Relaxed point defects in Nd2SeS2 (Pnma)

Each is one defect in a periodic cell, named by the atoms that it adds and removes. Nearby atoms may have rearranged, and its site needn't be the most stable one. Unless it was free, the lattice is the bulk crystal's, which may come from another functional.

S in place of one Nd atom (Nd31S33Se16, charge +2, atomic moments summing to 0.7 μB), loosely relaxed in r2SCAN:
80
Lattice="7.6584 -8.1348 0 7.6584 8.1348 0 0 0 15.9125" pbc="T T T"
Nd 5.677 -5.044 0.722
Nd 13.337 -1.062 0.721
Nd 5.833 -1.042 0.694
Nd 5.832 3.069 0.696
S 8.521 -5.079 1.078
S 8.652 -1.031 1.119
S 8.653 3.061 1.119
S 8.526 7.112 1.075
Se 3.728 1.011 1.304
Se 11.537 -3.128 1.722
Se 3.88 -2.978 1.723
Se 11.545 1.014 1.747
Nd 1.002 1.014 3.181
Nd 8.728 -3.099 3.292
Nd 8.741 1.013 3.315
Nd 8.726 5.126 3.293
S 6.485 -5.079 3.487
S 14.144 -1.028 3.485
S 6.471 -0.94 3.464
S 6.474 2.972 3.464
S 10.379 -5.175 4.426
S 2.722 -0.933 4.427
S 10.344 -1.045 4.487
S 10.343 3.071 4.489
Nd 4.9 -3.042 4.678
Nd 12.554 1.016 4.698
Nd 4.9 5.072 4.678
Nd 4.934 1.014 4.862
Se 7.697 -7.12 6.195
Se 7.706 -3.044 6.205
Se 7.715 1.016 6.248
Se 7.708 5.073 6.206
S 4.781 -5.069 6.868
S 4.776 -1.026 6.899
S 12.441 -1.034 6.867
S 4.777 3.058 6.896
Nd 9.528 -5.087 7.228
Nd 1.869 -1.018 7.229
Nd 9.563 -1.023 7.269
Nd 9.563 3.054 7.271
Nd 13.416 1.016 8.621
Nd 5.757 -3.052 8.657
Nd 5.783 1.015 8.679
Nd 5.758 5.084 8.659
S 2.858 1.016 9.025
S 10.528 -3.061 9.05
S 2.87 -3.042 9.052
S 10.538 1.014 9.055
Se 7.597 -5.085 9.705
Se 7.626 -1.031 9.704
Se 7.623 3.059 9.705
Se 7.594 7.117 9.706
Nd 10.357 -5.115 11.156
Nd 2.699 -0.991 11.156
Nd 10.432 -1.032 11.214
Nd 10.432 3.059 11.215
S 4.958 1.017 11.433
S 12.635 1.018 11.413
S 4.943 -2.967 11.478
S 4.942 4.999 11.479
S 8.851 1.015 12.445
S 8.833 -3.073 12.48
S 8.831 5.105 12.481
Nd 6.59 -5.073 12.619
Nd 6.67 -0.987 12.574
Nd 14.245 -1.027 12.619
S 1.158 1.018 12.565
Nd 6.67 3.023 12.575
Se 11.423 -1.081 14.182
Se 3.769 -0.865 14.192
Se 3.769 2.892 14.194
Se 11.423 3.111 14.18
S 14.095 1.015 14.736
S 6.633 -3 14.784
S 6.739 1.014 14.814
S 6.631 5.028 14.786
S 2.795 1.013 15.057
Nd 9.629 1.015 15.239
Nd 9.486 -3.109 15.304
Nd 9.484 5.139 15.305

S in place of one Nd atom (Nd31S33Se16, charge -2, atomic moments summing to 0.7 μB), loosely relaxed in r2SCAN:
80
Lattice="7.6584 -8.1348 0 7.6584 8.1348 0 0 0 15.9125" pbc="T T T"
Nd 5.667 3.024 0.642
Nd 5.759 -5.066 0.705
Nd 5.709 -1.003 0.686
Nd 13.401 -1.013 0.703
S 8.595 -4.961 1
S 8.579 3.002 1.016
S 8.587 6.979 1.008
S 8.604 -0.99 1.058
Se 3.881 -3.046 1.673
Se 11.534 -3.042 1.655
Se 3.931 1.008 1.723
Se 11.546 1.032 1.696
Nd 8.562 5.021 3.089
Nd 8.739 -3.113 3.213
Nd 8.755 1.006 3.257
S 6.511 -5.014 3.445
S 14.129 -1.097 3.448
S 6.502 3.069 3.435
S 6.516 -0.982 3.469
S 10.324 3.088 4.437
S 10.41 -4.827 4.526
S 10.345 -0.977 4.454
S 2.601 -1.545 4.56
Nd 12.66 1.02 4.565
Nd 4.903 1.115 4.647
Nd 5.001 -3.097 4.662
S 2.157 0.446 4.665
Nd 4.883 5.134 4.687
Se 7.707 -3.023 6.234
Se 7.724 1.047 6.201
Se 7.667 5.12 6.245
Se 7.592 -7.033 6.321
S 4.771 -0.969 6.848
S 12.439 3.049 6.848
S 12.422 -0.981 6.863
S 4.814 3.048 6.89
Nd 9.587 -5.056 7.223
Nd 9.551 -0.987 7.226
Nd 9.546 3.099 7.205
Nd 1.855 -0.957 7.309
Nd 5.753 -3.025 8.612
Nd 5.751 1.026 8.633
Nd 5.757 5.101 8.622
Nd 13.368 1.031 8.676
S 2.865 -3.021 9.028
S 10.52 -3.033 9.026
S 10.5 1.051 9.038
S 2.854 1.054 9.067
Se 7.576 -5.075 9.699
Se 7.597 -1.003 9.677
Se 7.594 3.067 9.688
Se 7.582 7.145 9.721
Nd 10.379 -5.077 11.234
Nd 10.39 -1.006 11.212
Nd 10.39 3.068 11.207
Nd 2.729 -0.989 11.254
S 4.947 -3.037 11.396
S 4.951 1.025 11.403
S 12.602 1.023 11.427
S 4.946 5.095 11.4
S 8.777 -3.032 12.403
S 8.784 1.029 12.407
S 8.779 5.091 12.403
S 1.123 1.033 12.488
Nd 6.565 -5.072 12.638
Nd 6.553 -1.009 12.621
Nd 6.549 3.059 12.618
Nd 14.224 -1.01 12.652
Se 3.742 -0.981 14.15
Se 11.437 -1.007 14.125
Se 3.729 3.022 14.148
Se 11.435 3.041 14.128
S 6.666 -3.017 14.754
S 6.695 1.007 14.756
S 14.342 1.021 14.821
S 6.67 5.058 14.755
Nd 9.563 -3.037 15.184
Nd 9.588 1.005 15.178
Nd 9.579 5.082 15.166
Nd 1.876 1.013 15.389

Se in place of one Nd atom (Nd31S32Se17, charge +1), relaxed in r2SCAN:
80
Lattice="7.6584 -8.1348 0 7.6584 8.1348 0 0 0 15.9125" pbc="T T T"
Nd 5.699 -5.105 0.667
Nd 5.783 -1.031 0.712
Nd 13.359 -1.002 0.667
Nd 5.783 3.058 0.714
S 8.556 -5.054 1.101
S 8.624 -1.021 1.117
S 8.623 3.049 1.117
S 8.559 7.085 1.099
Se 3.738 1.011 1.379
Se 11.545 -3.083 1.723
Se 3.888 -3.023 1.725
Se 11.525 1.013 1.75
Nd 1.033 1.013 3.159
Nd 8.74 -3.091 3.28
Nd 8.742 1.013 3.301
Nd 8.738 5.118 3.281
S 6.497 -5.084 3.466
S 6.479 -0.956 3.476
S 14.157 -1.021 3.465
S 6.484 2.989 3.475
S 10.376 -5.154 4.446
S 2.721 -0.952 4.447
S 10.347 -1.034 4.494
S 10.347 3.059 4.494
Nd 4.903 -3.051 4.667
Nd 12.569 1.016 4.682
Nd 4.902 5.081 4.665
Nd 4.921 1.013 4.816
Se 7.709 -7.118 6.198
Se 7.711 -3.045 6.212
Se 7.716 1.015 6.238
Se 7.712 5.074 6.21
S 4.789 -5.075 6.865
S 4.784 -1.026 6.894
S 12.45 -1.029 6.865
S 4.785 3.059 6.888
Nd 9.536 -5.088 7.233
Nd 1.876 -1.016 7.234
Nd 9.568 -1.018 7.271
Nd 9.567 3.048 7.271
Nd 13.42 1.016 8.63
Nd 5.772 -3.062 8.657
Nd 5.788 1.018 8.666
Nd 5.772 5.091 8.659
S 10.539 -3.053 9.045
S 2.88 -3.049 9.047
S 2.873 1.018 9.025
S 10.539 1.015 9.059
Se 7.604 -5.105 9.73
Se 7.625 -1.029 9.701
Se 7.626 3.06 9.703
Se 7.601 7.132 9.727
Nd 10.39 -5.088 11.149
Nd 2.729 -1.016 11.151
Nd 10.425 -1.036 11.241
Nd 10.427 3.065 11.24
S 4.973 1.016 11.426
S 12.63 1.016 11.425
S 4.953 -2.993 11.472
S 4.954 5.028 11.472
S 8.836 1.017 12.44
S 8.797 -3.091 12.467
S 1.259 1.021 12.548
S 8.797 5.123 12.469
Nd 6.658 -0.997 12.584
Nd 6.657 3.032 12.583
Nd 6.573 -5.11 12.691
Nd 14.23 -0.99 12.691
Se 11.375 -1.108 14.182
Se 3.755 -0.94 14.172
Se 3.758 2.966 14.175
Se 11.374 3.139 14.179
S 6.616 -2.99 14.794
S 6.714 1.014 14.807
S 14.262 1.014 14.791
S 6.615 5.018 14.794
Se 2.564 1.013 14.963
Nd 9.622 1.015 15.227
Nd 9.471 -3.088 15.289
Nd 9.471 5.116 15.291

Se in place of one Nd atom (Nd31S32Se17, charge -1), loosely relaxed in r2SCAN:
80
Lattice="7.6584 -8.1348 0 7.6584 8.1348 0 0 0 15.9125" pbc="T T T"
Nd 5.745 -5.024 0.725
Nd 5.72 -0.977 0.738
Nd 13.36 -1.022 0.711
Nd 5.673 3.023 0.671
S 8.627 -1.014 1.089
S 8.603 3.067 1.073
S 8.574 7.161 1.12
S 8.566 -5 1.152
Se 11.549 -3.051 1.749
Se 3.876 -3.021 1.743
Se 11.568 1.046 1.742
Se 3.924 1.018 1.819
Nd 1.134 1.064 3.178
Nd 8.727 -3.056 3.26
Nd 8.762 1.021 3.258
Nd 8.742 5.094 3.262
S 6.501 -5.082 3.511
S 6.549 -1.033 3.49
S 14.191 -1.012 3.481
S 6.547 3.071 3.467
S 10.36 -5.057 4.514
S 2.694 -1.016 4.492
S 10.367 -1.008 4.492
S 10.358 3.059 4.493
Nd 4.909 -3.045 4.684
Nd 4.921 1.023 4.651
Nd 12.588 1.017 4.684
Nd 4.924 5.083 4.673
Se 7.733 -7.109 6.211
Se 7.734 -3.055 6.249
Se 7.732 1.007 6.21
Se 7.736 5.084 6.22
S 4.794 -1.029 6.871
S 12.463 -1.019 6.868
S 4.8 3.046 6.868
S 12.45 3.042 6.876
Nd 9.573 -5.092 7.284
Nd 1.902 -1.005 7.258
Nd 9.576 -1.018 7.272
Nd 9.559 3.039 7.269
Nd 5.795 -3.063 8.642
Nd 5.78 1.011 8.633
Nd 13.446 1.011 8.647
Nd 5.788 5.081 8.634
S 2.898 -3.064 9.043
S 10.556 -3.049 9.061
S 2.889 1.017 9.072
S 10.554 1.011 9.058
Se 7.628 -5.108 9.747
Se 7.626 -1.021 9.694
Se 7.612 3.04 9.693
Se 7.627 7.111 9.691
Nd 2.781 -1.063 11.18
Nd 10.417 3.031 11.238
Nd 10.494 -5.036 11.288
Nd 10.443 -1.013 11.251
S 4.98 -3.022 11.424
S 4.991 0.993 11.404
S 12.647 1.016 11.43
S 5.003 5.128 11.406
S 8.806 -3.052 12.446
S 1.125 1.016 12.403
S 8.813 1.018 12.449
S 8.795 5.055 12.417
Nd 6.633 -0.987 12.631
Nd 6.553 -5.049 12.66
Nd 14.292 -1.028 12.705
Nd 6.544 3.062 12.67
Se 3.715 -0.957 14.135
Se 3.823 3.018 14.106
Se 11.428 -1.031 14.19
Se 11.424 3.086 14.184
Se 1.406 0.212 14.618
S 6.665 -2.993 14.801
S 6.712 1 14.814
S 14.31 1.056 14.794
S 6.685 5.088 14.825
Nd 9.62 -3.187 15.215
Nd 9.605 1.016 15.233
Nd 9.528 5.187 15.197

Se in place of one Nd atom (Nd31S32Se17, charge -3), loosely relaxed in r2SCAN:
80
Lattice="7.6584 -8.1348 0 7.6584 8.1348 0 0 0 15.9125" pbc="T T T"
Nd 5.701 3.042 0.628
Nd 5.763 -5.068 0.702
Nd 5.729 -1.005 0.668
Nd 13.412 -1.012 0.709
S 8.606 -4.961 0.981
S 8.623 -0.995 1.038
S 8.605 3.01 1.01
S 8.601 6.988 1.004
Se 11.54 -3.046 1.646
Se 3.905 -3.044 1.661
Se 3.992 1.028 1.656
Se 11.56 1.026 1.695
Nd 8.591 5.046 3.102
Nd 8.77 -3.137 3.2
Nd 8.785 0.996 3.247
S 6.548 -5.063 3.428
S 6.532 3.099 3.416
S 14.121 -1.118 3.451
S 6.549 -0.997 3.451
S 10.348 -1.008 4.449
S 10.346 3.019 4.422
S 10.411 -4.897 4.491
Se 2.273 0.343 4.569
Nd 12.691 1.013 4.619
Nd 5.08 -3.12 4.666
Nd 4.994 1.119 4.656
Nd 4.87 5.119 4.699
S 2.653 -1.854 4.766
Se 7.724 -3.027 6.228
Se 7.744 1.058 6.2
Se 7.578 5.106 6.28
Se 7.469 -7.006 6.466
S 4.728 -5.019 6.869
S 12.38 -0.983 6.88
S 4.806 -0.94 6.872
S 4.782 3.044 6.896
Nd 9.536 -5.108 7.194
Nd 9.541 -0.984 7.234
Nd 9.534 3.145 7.189
Nd 1.769 -0.914 7.259
Nd 5.722 -2.995 8.613
Nd 5.735 1.038 8.633
Nd 5.722 5.108 8.632
Nd 13.343 1.069 8.684
S 2.831 -2.98 9.031
S 10.491 -3.046 9.024
S 10.471 1.079 9.035
S 2.835 1.057 9.073
Se 7.552 -5.034 9.738
Se 7.59 -0.987 9.685
Se 7.578 3.081 9.695
Se 7.544 7.151 9.745
Nd 10.361 -5.066 11.22
Nd 2.711 -0.979 11.228
Nd 10.385 -0.99 11.202
Nd 10.376 3.086 11.196
S 4.929 -3.025 11.395
S 4.944 1.035 11.401
S 4.922 5.103 11.411
S 12.572 1.039 11.455
S 8.777 -3.008 12.403
S 8.786 1.04 12.403
S 8.774 5.102 12.406
S 1.12 1.044 12.491
Nd 6.557 -5.064 12.632
Nd 6.546 -1 12.611
Nd 14.212 -0.995 12.646
Nd 6.544 3.069 12.608
Se 3.744 -0.977 14.136
Se 11.436 -0.999 14.125
Se 3.737 3.03 14.132
Se 11.435 3.053 14.123
S 6.672 -3.02 14.743
S 6.711 1.014 14.742
S 6.679 5.075 14.748
S 14.348 1.022 14.822
Nd 9.57 -3.035 15.17
Nd 9.598 1.016 15.173
Nd 9.587 5.088 15.164
Nd 1.896 1.019 15.376

Se in place of one Nd atom (Nd31S32Se17, charge +2, atomic moments summing to 0.7 μB), loosely relaxed in r2SCAN:
80
Lattice="7.6584 -8.1348 0 7.6584 8.1348 0 0 0 15.9125" pbc="T T T"
Nd 5.673 -5.041 0.722
Nd 13.332 -1.063 0.719
Nd 5.804 -1.033 0.708
Nd 5.804 3.063 0.711
S 8.533 7.142 1.043
S 8.527 -5.105 1.05
S 8.639 -1.027 1.117
S 8.64 3.057 1.117
Se 3.765 1.013 1.403
Se 11.523 -3.116 1.73
Se 3.865 -2.987 1.731
Se 11.542 1.014 1.745
Nd 1.035 1.015 3.18
Nd 8.73 -3.092 3.288
Nd 8.747 1.012 3.315
Nd 8.728 5.12 3.289
S 6.502 -5.079 3.477
S 6.484 -0.954 3.471
S 14.162 -1.027 3.474
S 6.489 2.986 3.471
S 10.374 -5.151 4.44
S 2.717 -0.955 4.442
S 10.351 -1.044 4.488
S 10.348 3.071 4.489
Nd 4.907 -3.043 4.679
Nd 12.564 1.016 4.691
Nd 4.908 5.073 4.678
Nd 4.925 1.013 4.823
Se 7.704 -7.123 6.195
Se 7.715 -3.047 6.212
Se 7.715 1.017 6.24
Se 7.718 5.075 6.212
S 4.788 -5.075 6.865
S 4.782 -1.023 6.892
S 12.45 -1.03 6.866
S 4.781 3.054 6.888
Nd 9.537 -5.093 7.231
Nd 1.879 -1.015 7.233
Nd 9.566 -1.017 7.266
Nd 9.565 3.049 7.267
Nd 5.768 -3.059 8.649
Nd 13.425 1.019 8.623
Nd 5.784 1.017 8.668
Nd 5.77 5.084 8.652
S 10.535 -3.058 9.046
S 2.877 -3.046 9.048
S 2.861 1.016 9.037
S 10.546 1.015 9.058
Se 7.61 -5.095 9.725
Se 7.624 -1.031 9.699
Se 7.627 3.058 9.703
Se 7.603 7.125 9.725
Nd 10.378 -5.096 11.157
Nd 2.716 -1.011 11.158
Nd 10.425 -1.028 11.212
Nd 10.431 3.054 11.21
S 4.961 1.015 11.431
S 12.643 1.013 11.419
S 4.947 -2.976 11.466
S 4.946 5.012 11.468
S 8.844 1.017 12.445
S 8.824 -3.067 12.476
S 8.826 5.093 12.478
Nd 6.575 -5.054 12.626
Nd 6.665 -0.984 12.579
Nd 14.233 -1.046 12.628
S 1.201 1.02 12.62
Nd 6.661 3.02 12.579
Se 11.415 -1.074 14.176
Se 3.777 -0.937 14.173
Se 3.777 2.964 14.175
Se 11.418 3.099 14.176
S 14.073 1.018 14.741
S 6.627 -2.998 14.788
S 6.72 1.016 14.812
S 6.628 5.028 14.79
Se 2.626 1.014 15.018
Nd 9.609 1.014 15.241
Nd 9.484 -3.096 15.297
Nd 9.483 5.127 15.3

Se in place of one Nd atom (Nd31S32Se17, charge -2, atomic moments summing to 0.7 μB), relaxed in r2SCAN:
80
Lattice="7.6584 -8.1348 0 7.6584 8.1348 0 0 0 15.9125" pbc="T T T"
Nd 5.687 3.04 0.646
Nd 5.76 -5.067 0.705
Nd 5.71 -1.014 0.675
Nd 13.406 -1.021 0.705
S 8.598 -4.963 1.009
S 8.605 -0.99 1.048
S 8.592 3.009 1.02
S 8.59 6.983 1.008
Se 3.88 -3.052 1.671
Se 11.537 -3.043 1.663
Se 3.96 1.013 1.722
Se 11.553 1.027 1.697
Nd 8.602 5.041 3.12
Nd 8.697 -3.078 3.195
Nd 8.772 1.009 3.244
S 6.525 3.076 3.441
S 6.492 -5 3.452
S 14.13 -1.095 3.453
S 6.53 -1 3.463
S 10.33 3.061 4.441
S 10.372 -4.781 4.519
S 2.608 -1.461 4.536
S 10.345 -0.983 4.451
Se 2.116 0.758 4.549
Nd 12.655 1.024 4.578
Nd 4.948 -3.088 4.663
Nd 4.989 1.089 4.651
Nd 4.893 5.137 4.68
Se 7.694 -3.037 6.239
Se 7.733 1.033 6.204
Se 7.569 -7.072 6.347
Se 7.673 5.101 6.251
S 4.774 -0.977 6.851
S 12.419 -0.992 6.865
S 4.803 3.034 6.884
S 12.425 3.048 6.857
Nd 9.57 -5.083 7.236
Nd 9.549 -1.011 7.226
Nd 9.546 3.084 7.216
Nd 1.868 -0.977 7.286
Nd 5.749 -3.031 8.612
Nd 5.747 1.017 8.637
Nd 5.755 5.092 8.621
Nd 13.358 1.026 8.688
S 10.516 -3.054 9.029
S 2.858 -3.024 9.03
S 10.494 1.034 9.042
S 2.851 1.036 9.068
Se 7.57 -5.077 9.705
Se 7.595 -1.013 9.679
Se 7.59 3.056 9.686
Se 7.578 7.137 9.718
Nd 10.376 -5.09 11.238
Nd 2.728 -0.996 11.248
Nd 10.391 -1.013 11.212
Nd 10.388 3.058 11.211
S 4.943 -3.045 11.397
S 4.95 1.022 11.404
S 12.597 1.019 11.435
S 4.941 5.085 11.403
S 8.78 -3.038 12.406
S 8.784 1.02 12.411
S 8.78 5.084 12.402
S 1.122 1.023 12.493
Nd 6.566 -5.079 12.64
Nd 6.55 -1.014 12.619
Nd 14.221 -1.015 12.648
Nd 6.55 3.054 12.62
Se 11.434 -1.01 14.126
Se 11.436 3.041 14.127
Se 3.745 -0.981 14.154
Se 3.735 3.018 14.152
S 6.673 -3.022 14.752
S 6.695 1.008 14.76
S 14.344 1.018 14.824
S 6.675 5.059 14.752
Nd 9.57 -3.044 15.185
Nd 9.593 1.009 15.178
Nd 9.58 5.083 15.169
Nd 1.877 1.013 15.389

Nd in place of one S atom (Nd33S31Se16, charge +1), relaxed in r2SCAN:
80
Lattice="7.6584 -8.1348 0 7.6584 8.1348 0 0 0 15.9125" pbc="T T T"
Nd 5.742 -5.091 0.718
Nd 5.728 -0.99 0.718
Nd 13.397 -1.004 0.718
Nd 5.728 3.024 0.717
S 8.614 -5.09 1.089
S 0.955 -1.013 1.092
S 8.62 -1.003 1.111
S 8.621 3.04 1.113
Se 3.897 -3.055 1.737
Se 11.555 -3.044 1.734
Se 3.845 1.017 1.726
Se 11.553 1.018 1.73
Nd 8.71 -3.044 3.268
Nd 1.059 1.015 3.271
Nd 8.708 1.013 3.289
Nd 8.71 5.072 3.27
S 6.513 -5.092 3.478
S 6.503 -1.008 3.48
S 14.168 -1.015 3.477
S 6.502 3.04 3.48
S 10.317 -5.071 4.47
S 2.657 -1.028 4.471
S 10.312 -1.013 4.482
S 10.314 3.052 4.482
Nd 4.869 -3.044 4.638
Nd 12.513 1.02 4.619
Nd 4.87 5.084 4.642
Nd 4.862 1.021 4.661
Se 7.693 -7.117 6.243
Se 7.683 -3.036 6.206
Se 7.703 1.016 6.236
Se 7.683 5.07 6.209
S 4.73 -0.954 6.834
S 12.392 -1.048 6.816
S 4.731 2.989 6.836
S 12.394 3.077 6.818
Nd 9.541 -5.054 7.225
Nd 1.881 -1.048 7.227
Nd 9.517 -1.023 7.272
Nd 9.518 3.052 7.273
Nd 13.259 1.015 8.461
Nd 5.642 -2.944 8.564
Nd 5.647 4.984 8.568
Nd 5.799 1.02 8.67
S 10.51 -3.06 9.086
S 2.806 1.015 9.139
S 10.526 1.016 9.107
S 10.509 5.09 9.085
Se 7.523 -4.807 9.576
Se 7.527 6.84 9.588
Se 7.587 -1.017 9.689
Se 7.587 3.051 9.691
Nd 8.227 -7.113 10.684
Nd 10.455 -1.025 11.255
Nd 10.455 3.054 11.258
Nd 10.644 -4.923 11.392
S 5.015 -3.043 11.441
Nd 2.982 -1.182 11.391
S 12.963 1.014 11.379
S 5.015 5.072 11.442
S 5.004 1.015 11.451
S 8.868 1.018 12.448
S 8.812 -3.022 12.464
S 8.814 5.055 12.466
Nd 6.682 -0.96 12.641
Nd 6.679 2.996 12.642
Nd 6.542 -4.889 12.828
Nd 6.537 6.925 12.821
Se 3.792 -1.014 14.215
Se 11.46 -1.009 14.174
Se 3.797 3.044 14.215
Se 11.459 3.044 14.176
S 6.77 -7.118 14.756
S 6.736 1.017 14.824
S 6.72 -2.996 14.883
S 6.719 5.03 14.882
Nd 1.932 1.015 15.196
Nd 9.612 -3.044 15.253
Nd 9.603 1.015 15.252
Nd 9.613 5.074 15.253

Nd in place of one S atom (Nd33S31Se16, charge +3, atomic moments summing to 1 μB), loosely relaxed in r2SCAN:
80
Lattice="7.6584 -8.1348 0 7.6584 8.1348 0 0 0 15.9125" pbc="T T T"
Nd 5.729 -5.092 0.708
Nd 5.72 -1.013 0.711
Nd 13.386 -1.009 0.71
Nd 5.719 3.046 0.71
S 8.616 -5.086 1.079
S 8.596 -0.992 1.098
S 8.597 3.022 1.098
S 8.613 7.117 1.08
Se 3.894 -3.074 1.744
Se 11.552 -3.031 1.742
Se 3.851 1.014 1.724
Se 11.534 1.017 1.735
Nd 8.708 -3.016 3.234
Nd 1.097 1.013 3.208
Nd 8.71 5.043 3.237
Nd 8.724 1.013 3.255
S 6.559 -5.133 3.522
S 6.488 -0.981 3.471
S 14.214 -0.971 3.522
S 6.485 3.017 3.47
S 10.333 -5.034 4.405
S 2.682 -1.064 4.404
S 10.353 -1.03 4.493
S 10.358 3.063 4.495
Nd 4.899 -3.057 4.624
Nd 12.491 1.022 4.609
Nd 4.897 5.097 4.623
Nd 4.835 1.019 4.668
Se 7.609 -2.836 6.167
Se 7.771 1.02 6.156
Se 7.611 4.872 6.163
Se 8.054 -7.126 6.596
S 12.507 -0.994 6.848
S 4.854 -5.11 6.856
Nd 9.471 -4.715 7.039
Nd 1.823 -1.396 7.037
S 4.652 -0.924 6.96
S 4.646 2.954 6.958
Nd 9.617 -0.957 7.271
Nd 9.621 2.991 7.271
Nd 6.081 1.018 8.507
Nd 5.697 -2.998 8.629
Nd 13.329 1.011 8.63
Nd 5.692 5.032 8.626
S 10.517 -3.005 9.093
S 10.517 1.014 9.081
S 10.521 5.041 9.094
Nd 1.829 1.005 9.399
Se 7.661 -5.007 9.701
Se 7.608 -1.052 9.741
Se 7.61 3.085 9.739
Se 7.648 7.034 9.698
S 4.37 1.017 10.762
Nd 10.435 -0.938 11.267
Nd 10.438 2.965 11.265
S 5.024 -3.113 11.44
S 12.667 1.015 11.416
S 5.023 5.144 11.434
Nd 10.456 -4.736 11.543
Nd 2.801 -1.367 11.548
S 1.179 1.015 12.298
S 8.738 1.02 12.435
S 8.733 -2.903 12.526
S 8.738 4.935 12.528
Nd 6.583 -5.1 12.707
Nd 6.592 -1.048 12.666
Nd 14.24 -0.999 12.705
Nd 6.586 3.086 12.663
Se 3.804 -1.025 14.201
Se 11.449 -1 14.182
Se 11.444 3.03 14.187
Se 3.798 3.057 14.199
S 6.744 -7.12 14.804
S 6.694 -3.047 14.84
S 6.643 1.016 14.767
S 6.692 5.077 14.84
Nd 1.933 1.013 15.225
Nd 9.575 1.012 15.205
Nd 9.59 -3.012 15.288
Nd 9.589 5.045 15.29

Nd in place of one S atom (Nd33S31Se16, charge +5), loosely relaxed in r2SCAN:
80
Lattice="7.6584 -8.1348 0 7.6584 8.1348 0 0 0 15.9125" pbc="T T T"
Nd 5.749 -5.096 0.722
Nd 5.758 -1.017 0.707
Nd 13.408 -1.014 0.72
Nd 5.759 3.042 0.705
S 8.649 -5.089 1.071
S 0.989 -1.022 1.071
S 8.639 -0.999 1.08
S 8.64 3.025 1.079
Se 3.924 -3.065 1.736
Se 11.584 -3.046 1.736
Se 3.885 1.014 1.709
Se 11.555 1.013 1.736
Nd 8.757 -3.015 3.221
Nd 1.128 1.011 3.178
Nd 8.774 1.012 3.231
Nd 8.757 5.039 3.219
S 6.6 -5.146 3.527
S 6.538 -0.99 3.452
S 14.257 -0.96 3.526
S 6.536 3.022 3.451
S 10.369 -5.054 4.378
S 2.712 -1.057 4.376
S 10.389 -1.038 4.492
S 10.389 3.065 4.494
Nd 4.95 -3.058 4.6
Nd 4.887 1.015 4.617
Nd 12.514 1.016 4.589
Nd 4.949 5.091 4.6
Se 7.806 1.014 6.131
Se 7.661 -2.888 6.161
Se 7.662 4.916 6.16
Se 8.093 -7.118 6.703
S 4.871 -5.112 6.857
S 4.726 -0.967 6.868
S 12.528 -0.993 6.857
S 4.722 2.993 6.871
Nd 9.572 -4.718 6.992
Nd 1.913 -1.383 6.988
Nd 9.616 -0.98 7.256
Nd 9.615 3.008 7.259
Nd 6.077 1.016 8.436
Nd 5.689 -2.968 8.607
Nd 13.243 1.015 8.619
Nd 5.689 4.994 8.605
S 10.528 -3.017 9.084
S 10.476 1.013 9.071
S 10.526 5.054 9.083
Nd 1.469 1.011 9.557
Se 7.613 -4.906 9.738
Se 7.605 6.937 9.737
Se 7.583 -1.025 9.755
Se 7.587 3.052 9.754
S 4.111 1.012 10.467
Nd 10.43 -0.935 11.257
Nd 10.434 2.963 11.256
S 5.05 -3.116 11.434
S 12.656 1.012 11.41
S 5.049 5.143 11.433
Nd 10.532 -4.71 11.548
Nd 2.876 -1.399 11.552
S 1.153 1.012 12.357
S 8.772 1.015 12.442
S 8.776 -2.928 12.523
S 8.775 4.954 12.522
Nd 6.574 -5.115 12.746
Nd 6.646 -1.079 12.705
Nd 14.234 -0.994 12.746
Nd 6.643 3.107 12.705
Se 3.858 -1.002 14.173
Se 11.484 -1.009 14.169
Se 3.853 3.026 14.173
Se 11.483 3.034 14.171
S 6.758 -7.122 14.834
S 6.735 -3.058 14.843
S 6.686 1.012 14.763
S 6.734 5.08 14.843
Nd 1.963 1.012 15.244
Nd 9.625 1.012 15.208
Nd 9.643 -3.023 15.287
Nd 9.642 5.05 15.286

Nd in place of one S atom (Nd33S31Se16, charge +2, atomic moments summing to 0.4 μB), loosely relaxed in r2SCAN:
80
Lattice="7.6584 -8.1348 0 7.6584 8.1348 0 0 0 15.9125" pbc="T T T"
Nd 5.746 -5.088 0.713
Nd 5.736 -0.994 0.726
Nd 13.403 -1.01 0.713
Nd 5.737 3.028 0.724
S 8.614 -5.079 1.106
S 8.625 -1.006 1.11
S 8.626 3.042 1.111
S 8.615 7.112 1.11
Se 3.906 -3.061 1.727
Se 11.564 -3.039 1.725
Se 11.57 1.017 1.705
Se 3.855 1.017 1.752
Nd 8.714 -3.042 3.278
Nd 1.045 1.015 3.307
Nd 8.702 1.014 3.288
Nd 8.713 5.071 3.279
S 6.506 -5.088 3.474
S 6.505 -1.011 3.483
S 14.162 -1.017 3.474
S 6.504 3.042 3.481
S 10.32 -5.073 4.48
S 2.66 -1.027 4.482
S 10.315 -1.007 4.475
S 10.317 3.045 4.475
Nd 4.868 -3.044 4.637
Nd 12.516 1.019 4.618
Nd 4.871 5.083 4.64
Nd 4.875 1.02 4.678
Se 7.688 -7.117 6.244
Se 7.682 -3.04 6.206
Se 7.701 1.016 6.236
Se 7.682 5.074 6.208
S 4.728 -0.951 6.85
S 12.393 -1.042 6.816
S 12.394 3.073 6.817
S 4.728 2.985 6.852
Nd 9.534 -5.061 7.231
Nd 1.875 -1.041 7.231
Nd 9.515 -1.021 7.262
Nd 9.515 3.05 7.262
Nd 5.661 -2.958 8.548
Nd 13.254 1.016 8.468
Nd 5.664 4.995 8.549
Nd 5.802 1.018 8.675
S 10.512 -3.055 9.075
S 10.519 1.016 9.097
S 10.511 5.086 9.073
S 2.777 1.015 9.165
Se 7.52 -4.852 9.596
Se 7.523 6.886 9.602
Se 7.592 -1.023 9.692
Se 7.594 3.055 9.693
Nd 8.24 -7.114 10.799
Nd 10.434 -1.013 11.235
Nd 10.434 3.043 11.236
Nd 10.646 -4.892 11.365
S 5.01 -3.027 11.415
Nd 2.983 -1.211 11.365
S 4.99 1.016 11.45
S 12.948 1.015 11.382
S 5.011 5.06 11.414
S 8.86 1.018 12.449
S 8.809 -3.026 12.461
S 8.811 5.057 12.462
Nd 6.676 -0.949 12.636
Nd 6.673 2.984 12.639
Nd 6.492 -4.856 12.816
Nd 6.494 6.891 12.811
Se 3.775 -1.003 14.197
Se 11.465 -1.011 14.163
Se 3.777 3.034 14.198
Se 11.463 3.046 14.166
S 6.883 -7.119 14.656
S 6.729 1.016 14.825
S 6.711 -2.984 14.877
S 6.711 5.018 14.875
Nd 9.606 -3.045 15.252
Nd 2.005 1.014 15.317
Nd 9.601 1.015 15.254
Nd 9.607 5.077 15.252
